Relaxed surfaces of MgHfTi2 (P-3m1)

Miller indices refer to the conventional cell with roughly a = 3.0 Å, c = 19.5 Å. A slab's termination, or an adsorbate's site, needn't be the most stable one. Unless it was free, the lattice is the bulk crystal's, which may come from another functional.

A (0001) slab (2 Hf, 2 Mg and 4 Ti atoms), relaxed in r2SCAN:
8
Lattice="3.0639 0 0 -1.532 2.6534 0 0 0 31.7827" pbc="T T F"
Mg 0 1.769 7.42
Hf 1.532 0.884 10.161
Ti 0 1.769 12.495
Ti 1.532 0.884 14.78
Ti 0 1.769 17.002
Ti 1.532 0.884 19.288
Hf 0 1.769 21.622
Mg 1.532 0.884 24.363
